Relaxed structures from a DFT study of the aqueous equilibrium [Sn(OH)4(H2O)2] + H4SiO4 ⇌ [Sn(H3SiO4)(OH)3(H2O)2] + H2O; ligand, in any protonation state: silicate

They can include metastable forms and fragments. Learned potentials proposed many of the starting structures.

A dissolved species (10 H, 9 O, 1 Si and 1 Sn atoms, singlet), relaxed in B3LYP-D4 in a continuum of water:
21
pbc="F F F"
Sn -0.794 0.591 -0.66
O 0.999 0.586 0.299
Si 1.4 -0.219 1.636
O 0.285 -0.038 2.821
O 1.489 -1.805 1.139
O 2.808 0.263 2.315
O -0.411 -1.649 -0.806
O -1.794 0.315 1.103
O -0.82 2.608 -0.743
O 0.594 0.491 -2.461
O -2.234 0.115 -1.99
H -0.617 0.065 2.421
H 1.588 -2.505 1.802
H 3.638 0.085 1.848
H -1.202 -2.199 -0.676
H 0.257 -1.946 -0.137
H -2.506 -0.339 1.022
H -1.542 2.927 -1.307
H 1.471 0.877 -2.294
H 0.254 0.926 -3.263
H -2.863 0.85 -2.069

A dissolved species (8 H, 8 O, 1 Si and 1 Sn atoms, singlet), relaxed in B3LYP-D4 in a continuum of water:
18
pbc="F F F"
Sn 0.576 -0.928 0.698
O -0.75 0.4 0.039
Si -0.793 1.438 -1.206
O -2.118 1.243 -2.157
O -0.807 2.937 -0.527
O 0.478 1.209 -2.209
O 1.576 -0.326 2.308
O 1.959 -0.487 -0.735
O -1.081 -1.36 2.171
O 0.286 -2.86 0.331
H -2.976 1.531 -1.81
H -0.918 3.704 -1.108
H 1.167 0.601 -1.832
H 2.456 -0.006 2.047
H 2.325 -1.283 -1.153
H -1.385 -0.592 2.686
H -0.887 -2.059 2.821
H 0.892 -3.164 -0.365

A dissolved species (10 H, 9 O, 1 Si and 1 Sn atoms, singlet), relaxed in B3LYP-D4 in a continuum of water:
21
pbc="F F F"
Sn -0.262 0.185 -1.139
O -0.053 -1.107 0.421
Si -0.428 -0.847 1.967
O -0.395 -2.187 2.902
O -1.945 -0.257 2.146
O 0.706 0.264 2.471
O 1.812 -0.628 -1.618
O -1.907 1.02 -0.264
O 0.163 1.582 -2.532
O 0.997 1.594 0.127
O -1.133 -1.242 -2.271
H 0.454 -2.624 3.067
H -2.169 0.32 1.372
H 0.612 0.679 3.341
H 2.064 -0.547 -2.555
H 1.933 -1.565 -1.384
H -1.915 1.986 -0.351
H -0.218 1.323 -3.387
H 1.907 1.716 -0.195
H 1.068 1.262 1.059
H -1.289 -0.927 -3.175

A dissolved species (10 H, 9 O, 1 Si and 1 Sn atoms, singlet), relaxed in B3LYP-D4 in a continuum of water:
21
pbc="F F F"
Sn -0.853 -0.706 -0.477
O 0.672 -0.535 0.892
Si 1.512 0.783 1.277
O 2.677 0.54 2.4
O 0.405 1.804 1.979
O 2.19 1.474 -0.049
O -1.817 0.958 0.687
O -1.717 -2.143 0.64
O 0.22 0.568 -1.668
O 0.299 -2.335 -1.51
O -2.466 -0.789 -1.694
H -0.338 1.056 -2.294
H -2.287 1.619 0.151
H 0.646 2.726 2.152
H -1.178 -2.319 1.426
H -2.342 -0.232 -2.479
H 3.497 0.097 2.134
H 0.569 -2.131 -2.423
H 1.604 1.316 -0.833
H -1.145 1.449 1.232
H -0.149 -3.199 -1.543

A dissolved species (10 H, 9 O, 1 Si and 1 Sn atoms, singlet), relaxed in B3LYP-D4 in a continuum of water:
21
pbc="F F F"
Sn 0.813 0.712 0.235
O -1.177 0.365 0.221
Si -2.009 -1.009 0.419
O -1.217 -1.982 1.479
O -3.545 -0.727 0.932
O -2.305 -1.796 -0.997
O 0.305 1.608 -1.79
O 2.725 0.896 -0.389
O 0.864 -1.141 -1.142
O 0.565 2.468 1.197
O 1.084 -0.608 1.767
H -3.66 -0.284 1.785
H -1.521 -2.027 -1.518
H 0.925 2.288 -2.106
H -0.584 2.001 -1.839
H 3.147 1.647 0.059
H 0.977 -0.941 -2.088
H 1.562 -1.782 -0.921
H 1.398 2.965 1.238
H -0.313 -1.642 1.712
H 1.967 -1.01 1.745

A dissolved species (10 H, 9 O, 1 Si and 1 Sn atoms, singlet), relaxed in B3LYP-D4 in a continuum of water:
21
pbc="F F F"
Sn 0.075 -0.419 -1.18
O 1.366 -0.669 0.391
Si 1.413 0.213 1.734
O 2.714 -0.228 2.62
O 1.486 1.828 1.439
O -0.011 -0.134 2.528
O -0.161 1.566 -0.772
O -1.558 -0.804 0.396
O -1.746 -0.138 -2.521
O -0.122 -2.36 -1.651
O 1.367 -0.156 -2.699
H 2.896 0.219 3.459
H 0.903 2.046 0.67
H -0.308 0.444 3.248
H -1.083 1.798 -0.58
H -2.367 -0.278 0.276
H -1.199 -0.569 1.291
H -2.324 -0.919 -2.588
H -2.325 0.613 -2.303
H -0.619 -2.832 -0.966
H 1.603 0.78 -2.792

A dissolved species (8 H, 8 O, 1 Si and 1 Sn atoms, singlet), relaxed in B3LYP-D4 in a continuum of water:
18
pbc="F F F"
Sn 0.568 0.815 -0.571
O -0.006 -1.114 -0.477
Si -0.81 -2.032 0.575
O -2.272 -2.355 -0.116
O -0.965 -1.296 2.032
O -0.046 -3.447 0.923
O -0.069 1.172 1.291
O 1.205 3.013 -0.691
O 2.481 0.376 -0.848
O -0.545 1.391 -2.112
H -2.869 -2.962 0.347
H -0.741 -0.337 2.018
H -0.028 -4.133 0.239
H -0.025 2.104 1.557
H 1.748 3.337 0.05
H 0.471 3.647 -0.783
H 3.016 1.165 -1.033
H -1.113 0.657 -2.401

A dissolved species (10 H, 9 O, 1 Si and 1 Sn atoms, singlet), relaxed in B3LYP-D4 in a continuum of water:
21
pbc="F F F"
Sn -0.951 0.341 -1.199
O 0.89 -0.84 -0.121
Si 1.736 -0.22 1.175
O 2.274 1.271 0.84
O 0.548 -0.252 2.308
O 3.042 -1.106 1.545
O -2.624 1.324 -1.741
O 0.288 0.52 -2.786
O -1.781 0.037 0.916
O -0.036 1.93 -0.329
O -1.634 -1.524 -1.557
H 1.377 -1.344 -0.794
H 1.545 1.773 0.383
H 0.658 0.235 3.141
H 2.938 -1.986 1.941
H -3.304 0.71 -2.061
H 0.167 -0.225 -3.395
H -2.348 -0.751 0.977
H -1.061 -0.088 1.584
H -0.635 2.387 0.283
H -1.087 -2.191 -1.112

A dissolved species (10 H, 9 O, 1 Si and 1 Sn atoms, singlet), relaxed in B3LYP-D4 in a continuum of water:
21
pbc="F F F"
Sn 0.214 0.197 -0.721
O -1.132 -0.532 2.61
Si 0.134 -1.427 2.044
O 0.058 -1.481 0.425
O 1.584 -0.802 2.51
O 0.084 -2.896 2.768
O 1.874 0.842 0.278
O 1.118 -0.635 -2.309
O -1.596 -0.494 -1.873
O -1.207 1.155 0.375
O 0.177 2.102 -1.983
H 2.081 -0.592 -2.197
H 1.905 -0.137 1.855
H -1.469 -0.617 -2.83
H 1.889 1.806 0.394
H -0.955 2.074 0.557
H -0.671 2.581 -1.995
H -0.766 -3.357 2.805
H -1.365 0.179 1.968
H 0.428 1.969 -2.914
H -2.385 0.065 -1.768

A dissolved species with 12 outer waters (34 H, 21 O, 1 Si and 1 Sn atoms, singlet), relaxed in B3LYP-D4 in a continuum of water:
57
pbc="F F F"
Sn -0.369 0.757 -0.427
O 1.529 0.532 0.242
Si 2.092 -0.289 1.5
O 1.216 0.041 2.863
O 1.899 -1.894 1.128
O 3.66 0.075 1.767
O -0.346 -1.484 -0.493
O -1.01 0.756 1.506
O -0.204 2.807 -0.515
O 0.637 0.684 -2.363
O -2.097 0.576 -1.486
H 0.29 0.295 2.589
H 1.879 -2.59 1.848
H 4.058 0.602 1.021
H -1.186 -1.901 -0.142
H 0.398 -1.835 0.051
H -1.924 0.416 1.629
H -0.307 3.113 -1.431
H 1.562 0.302 -2.42
H 0.085 0.444 -3.153
H -2.821 1.096 -1.064
O 1.2 -1.776 4.931
H 0.309 -1.829 5.307
H 1.149 -1.068 4.243
O -2.702 -2.445 0.302
H -3.134 -2.332 -0.586
H -2.809 -3.377 0.547
O -4.059 1.913 -0.065
H -3.532 2.695 0.248
H -4.861 2.272 -0.473
O -2.356 3.857 0.766
H -2.513 4.746 0.414
H -1.537 3.533 0.303
O -3.651 -0.203 1.731
H -3.436 -1.017 1.227
H -3.937 0.459 1.066
O -3.593 -1.611 -2.076
H -3.008 -0.824 -1.914
H -3.209 -2.056 -2.846
O 3.116 -2.642 -1.227
H 2.672 -2.459 -0.365
H 2.518 -3.244 -1.695
O 2.451 3.518 -0.074
H 2.57 4.345 -0.564
H 1.508 3.26 -0.228
O -1.363 0.257 -4.091
H -1.839 0.472 -3.252
H -1.518 1.014 -4.677
O 4.388 1.519 -0.432
H 4.019 0.937 -1.131
H 3.719 2.239 -0.344
O 1.844 -3.685 3.092
H 1.125 -4.327 2.983
H 1.562 -3.1 3.842
O 3.142 -0.187 -2.371
H 3.158 -1.11 -1.999
H 3.568 -0.246 -3.24

A dissolved species (8 H, 6 O and 1 Sn atoms, singlet), relaxed in B3LYP-D4 in a continuum of water:
15
pbc="F F F"
Sn 0.435 -0.151 -0.084
O 1.354 -1.684 -1.046
O -1.604 -1.141 -0.439
O -0.801 1.461 1.029
O -0.196 0.867 -1.717
O 0.209 -1.173 1.644
O 2.014 1.018 0.439
H 1.444 -1.483 -1.991
H -2.247 -0.594 -0.921
H -2.055 -1.435 0.371
H -1.286 1.125 1.803
H -1.461 1.905 0.47
H 0.43 1.585 -1.905
H 0.926 -0.936 2.253
H 2.836 0.636 0.093

A dissolved species (6 H, 5 O and 1 Sn atoms, singlet), relaxed in B3LYP-D4 in a continuum of water:
12
pbc="F F F"
Sn 0.188 0.045 -0.296
O -0.988 -0.397 1.648
O -1.633 -0.06 -1.103
O 1.147 0.448 -2.027
O 0.634 1.658 0.795
O 1.139 -1.655 0.124
H 0.93 -1.979 1.015
H 2.111 0.42 -1.916
H 1.169 2.274 0.268
H -1.575 0.057 -2.066
H -1.591 -1.159 1.596
H -1.532 0.347 1.961

A dissolved species (4 H, 4 O and 1 Sn atoms, singlet), relaxed in B3LYP-D4 in a continuum of water:
9
pbc="F F F"
Sn -0.007 -0.003 0
O -0.406 -0.755 1.789
O -1.538 0.009 -1.257
O 0.632 1.791 0.543
O 1.283 -1.061 -1.068
H 0.9 2.327 -0.223
H -2.287 0.52 -0.905
H 2.137 -1.153 -0.611
H -0.714 -1.675 1.731

A dissolved species (8 H, 6 O and 1 Sn atoms, singlet), relaxed in B3LYP-D4 in a continuum of water:
15
pbc="F F F"
Sn 0.017 -0.05 -0.042
O -1.029 0.025 1.698
O 2.041 -0.023 1.002
O -1.986 -0.103 -1.114
O 0.127 1.979 -0.077
O 0.088 -2.076 0.082
O 0.891 -0.132 -1.874
H -1.203 -0.87 2.028
H 2.201 0.757 1.563
H 2.222 -0.799 1.561
H -2.715 0.332 -0.637
H -1.977 0.287 -2.006
H -0.295 2.357 0.71
H 0.544 -2.447 -0.69
H 1.074 0.761 -2.204

A dissolved species with 12 outer waters (32 H, 18 O and 1 Sn atoms, singlet), relaxed in B3LYP-D4 in a continuum of water:
51
pbc="F F F"
Sn 0.513 -0.771 -0.807
O 1.928 -2.134 -1.397
O -1.13 -2.046 -1.551
O -1.115 0.484 -0.163
O 0.405 0.089 -2.666
O 0.233 -1.722 0.973
O 1.843 0.656 -0.103
H 2.166 -1.988 -2.326
H -1.735 -1.678 -2.265
H -1.724 -2.288 -0.785
H -1.219 0.702 0.813
H -1.301 1.338 -0.667
H 1.171 0.674 -2.784
H 0.873 -2.456 1.127
H 2.727 0.492 -0.47
O -2.849 -1.143 -3.355
H -2.839 -1.675 -4.166
H -2.527 -0.248 -3.625
O 0.357 -0.519 3.382
H 1.104 0.104 3.252
H 0.314 -0.996 2.511
O 2.199 1.357 2.479
H 3.145 1.469 2.653
H 2.124 1.067 1.528
O 3.993 -2.326 0.281
H 3.275 -2.189 -0.4
H 4.142 -1.449 0.667
O 1.008 3.186 -0.607
H 1.732 3.729 -0.952
H 1.379 2.27 -0.485
O -2.339 -2.561 0.805
H -2.888 -1.806 1.12
H -1.417 -2.32 1.075
O 0.252 3.333 2.11
H 0.425 3.432 1.148
H 0.993 2.753 2.395
O 2.07 -3.707 1.679
H 2.172 -3.642 2.64
H 2.861 -3.249 1.303
O -1.667 1.283 -3.75
H -0.835 0.844 -3.395
H -1.452 1.585 -4.646
O -1.565 2.753 -1.411
H -1.631 2.428 -2.337
H -0.635 3.057 -1.295
O -1.487 1.194 2.349
H -0.88 0.586 2.847
H -0.992 2.049 2.298
O -3.779 -0.36 1.818
H -4.324 0.07 1.141
H -3.071 0.29 2.017

A dissolved species (10 H, 9 O, 1 Si and 1 Sn atoms, singlet), relaxed in B3LYP-D4 in a continuum of water:
21
pbc="F F F"
Sn 0.754 -0.616 0.645
O 0.072 1.196 0.026
Si -0.697 1.547 -1.348
O -0.924 3.148 -1.591
O -2.206 0.881 -1.167
O 0.079 0.912 -2.645
O -0.126 0.127 2.607
O 1.144 -1.182 -1.282
O -1.434 -1.211 0.405
O 2.558 0.142 1.141
O 0.796 -2.408 1.572
H -0.164 3.687 -1.857
H -2.802 0.827 -1.929
H 0.532 0.066 -2.391
H 0.317 -0.224 3.399
H -0.114 1.096 2.697
H 0.89 -2.103 -1.452
H -1.923 -0.581 -0.183
H -1.567 -2.099 0.034
H 3.1 -0.521 1.597
H 1.715 -2.684 1.72

A dissolved species (8 H, 8 O, 1 Si and 1 Sn atoms, singlet), relaxed in B3LYP-D4 in a continuum of water:
18
pbc="F F F"
Sn 0.028 -0.71 -1.082
O 0.413 0.552 0.408
Si -0.197 0.77 1.894
O 0.953 0.718 3.067
O -0.901 2.257 1.872
O -1.245 -0.423 2.283
O 1.365 -2.156 -1.343
O -1.384 -1.754 -0.057
O 1.707 0.489 -2.049
O -1.179 -0.098 -2.535
H -1.242 2.616 2.705
H -1.471 -1.011 1.515
H -0.702 0.424 -3.201
H -2.228 -1.798 -0.534
H 1 -3.005 -1.041
H 1.557 1.45 -2.091
H 1.568 1.463 3.138
H 1.96 0.216 -2.948

A dissolved species (10 H, 9 O, 1 Si and 1 Sn atoms, singlet), relaxed in B3LYP-D4 in a continuum of water:
21
pbc="F F F"
Sn -0.109 -0.825 0.84
O -1.003 0.566 -0.347
Si -0.565 1.014 -1.833
O 0.849 1.86 -1.593
O -1.671 1.933 -2.611
O -0.325 -0.27 -2.819
O 1.683 0.558 0.632
O 1.077 -1.618 2.268
O 0.5 -1.898 -0.793
O -1.862 -1.759 1.201
O -0.591 0.738 2.419
H 1.39 2.116 -2.356
H -1.843 2.83 -2.287
H 0.041 -1.028 -2.295
H 1.605 1.124 -0.179
H 2.537 0.098 0.573
H 0.754 -2.5 2.514
H 1.428 -2.173 -0.72
H -1.762 -2.428 1.896
H -0.775 0.372 3.302
H -1.359 1.288 2.188

A dissolved species (10 H, 9 O, 1 Si and 1 Sn atoms, singlet), relaxed in B3LYP-D4 in a continuum of water:
21
pbc="F F F"
Sn -0.477 0.393 0.953
O 1.277 -0.123 0.031
Si 1.496 -0.657 -1.471
O 0.596 -1.985 -1.806
O 1.037 0.628 -2.426
O 3.03 -1.117 -1.807
O -0.052 -1.142 2.544
O 0.603 1.687 2.06
O -0.704 1.837 -0.753
O -1.334 -1.15 -0.08
O -2.207 1.076 1.763
H -1.614 1.954 -1.075
H 3.73 -0.448 -1.788
H 0.025 2.172 2.669
H -2.971 0.55 1.479
H -2.303 -1.116 -0.086
H -0.672 -1.892 2.571
H -0.26 -1.929 -1.314
H 0.956 0.509 -3.385
H -0.002 -0.795 3.452
H -0.155 1.548 -1.531

A dissolved species (10 H, 9 O, 1 Si and 1 Sn atoms, singlet), relaxed in B3LYP-D4 in a continuum of water:
21
pbc="F F F"
Sn 0.286 1.038 -0.089
O 0.939 -0.756 -0.831
Si 0.672 -2.214 -0.205
O -0.966 -2.446 -0.401
O 1.525 -3.423 -0.901
O 1.077 -2.296 1.382
O 2.039 1.996 0.207
O -1.797 0.128 -0.198
O -0.244 1.82 -1.87
O 0.198 0.302 1.805
O -0.886 2.794 0.796
H -1.39 -3.207 0.025
H 1.331 -3.664 -1.819
H 0.846 -1.442 1.822
H 2.263 2.568 -0.544
H -2.306 0.449 -0.962
H -1.728 -0.857 -0.304
H 0.318 2.581 -2.087
H 0.734 0.841 2.408
H -1.508 3.212 0.174
H -1.404 2.576 1.59

A dissolved species (8 H, 8 O, 1 Si and 1 Sn atoms, singlet), relaxed in B3LYP-D4 in a continuum of water:
18
pbc="F F F"
Sn 0.674 0.194 0.769
O 0.421 0.296 -1.224
Si -0.767 -0.091 -2.243
O -0.9 0.95 -3.507
O -0.383 -1.543 -2.912
O -2.217 -0.129 -1.467
O 2.165 -1.112 0.645
O 1.092 2.123 0.963
O -1.185 -0.487 1.046
O 0.837 0.067 3.073
H -1.245 1.838 -3.33
H -0.994 -1.925 -3.56
H -2.13 -0.287 -0.499
H 2.511 -1.343 1.523
H 1.273 2.373 1.884
H -1.502 -0.433 1.962
H 0.647 -0.816 3.438
H 1.702 0.325 3.439

A dissolved species (10 H, 9 O, 1 Si and 1 Sn atoms, singlet), relaxed in B3LYP-D4 in a continuum of water:
21
pbc="F F F"
Sn -1.19 0.276 0.486
O 0.46 -0.671 -0.964
Si 1.956 -1.122 -0.333
O 2.932 -1.797 -1.441
O 2.552 0.272 0.243
O 1.682 -2.282 0.774
O 0.338 1.553 0.925
O -1.532 1.545 -1.392
O -2.294 -1.099 -0.472
O -0.514 -1.108 1.82
O -2.696 1.246 1.404
H 1.835 0.899 0.554
H -2.356 1.964 1.963
H -0.303 -0.697 2.673
H 0.231 2.41 0.481
H -2.908 -0.678 -1.094
H 3.361 -1.237 -2.106
H -0.882 1.387 -2.1
H 0.884 -2.042 1.319
H -1.532 2.508 -1.244
H -0.024 -1.329 -1.495

A dissolved species (8 H, 8 O, 1 Si and 1 Sn atoms, singlet), relaxed in B3LYP-D4 in a continuum of water:
18
pbc="F F F"
Sn 0.724 0.265 0.75
O 0.155 0.536 -1.158
Si -1.062 0.022 -2.081
O -2.261 -0.646 -1.182
O -1.819 1.229 -2.902
O -0.408 -1.049 -3.149
O 2.524 -0.409 0.26
O 0.48 2.168 1.256
O -0.752 -1.047 1.074
O 1.366 -0.077 2.948
H -1.963 -0.931 -0.288
H -1.36 1.621 -3.66
H -0.987 -1.423 -3.83
H 3.101 -0.516 1.034
H 0.816 2.359 2.147
H -0.853 -1.298 2.006
H 1.592 -0.999 3.163
H 0.706 0.195 3.611

A dissolved species (10 H, 9 O, 1 Si and 1 Sn atoms, singlet), relaxed in B3LYP-D4 in a continuum of water:
21
pbc="F F F"
Sn -0.033 1.191 0.491
O -0.399 -1.126 0.009
Si 0.821 -2.047 -0.698
O 2.113 -1.954 0.284
O 0.443 -3.621 -0.81
O 1.011 -1.367 -2.16
O -0.035 3.196 0.683
O -2.064 1.307 -0.567
O -1.018 0.639 2.161
O 1.791 0.572 1.16
O 0.686 1.161 -1.403
H -0.836 -1.478 0.805
H 2.175 -1.053 0.71
H -0.178 -3.92 -1.491
H 0.928 -0.373 -2.101
H -0.354 3.455 1.562
H -2.327 0.472 -0.992
H -2.811 1.558 0.005
H -1.877 1.086 2.224
H 1.832 0.611 2.129
H 0.133 1.691 -1.998

A dissolved species with 12 outer waters (34 H, 21 O, 1 Si and 1 Sn atoms, singlet), relaxed in B3LYP-D4 in a continuum of water:
57
pbc="F F F"
Sn -0.314 1.047 0.231
O 0.736 -0.692 0.038
Si 0.421 -2.248 0.267
O -1.199 -2.446 0.025
O 1.322 -3.182 -0.733
O 0.83 -2.836 1.752
O 1.308 2.124 0.857
O -2.185 -0.015 -0.319
O -0.133 1.513 -1.76
O -0.969 0.584 2.105
O -1.645 2.786 0.289
H -1.641 -3.312 0.26
H 1.552 -2.809 -1.631
H 0.313 -2.524 2.509
H 1.346 3.012 0.427
H -2.41 0.13 -1.281
H -2.007 -0.992 -0.215
H 0.728 1.184 -2.109
H -0.269 0.769 2.751
H -1.453 3.433 -0.437
H -1.63 3.29 1.172
O -2.386 0.641 -2.907
H -1.475 0.975 -2.687
H -2.251 -0.101 -3.516
O -0.278 -6.246 1.59
H -0.454 -7.197 1.642
H 0.458 -6.152 0.932
O -2.348 -4.741 0.694
H -2.731 -5.19 -0.075
H -1.619 -5.341 1.008
O -0.692 4.093 -1.889
H -1.169 4.422 -2.665
H -0.441 3.145 -2.071
O 1.431 4.683 -0.246
H 2.248 4.83 -0.745
H 0.722 4.629 -0.926
O 0.868 3.063 3.361
H 1.543 3.729 3.558
H 1.106 2.702 2.465
O 1.957 -2.125 -3.089
H 2.107 -1.156 -2.944
H 1.216 -2.176 -3.712
O -1.645 3.931 2.632
H -0.743 3.697 2.966
H -2.238 3.25 3.026
O 2.346 0.537 -2.603
H 2.861 0.711 -1.769
H 2.802 1.029 -3.302
O 1.735 -5.825 -0.214
H 1.599 -6.32 -1.036
H 1.612 -4.876 -0.462
O -3.09 1.663 3.347
H -2.363 1.204 2.843
H -3.877 1.579 2.789
O 3.526 1.004 -0.212
H 4.216 1.684 -0.223
H 2.746 1.429 0.239
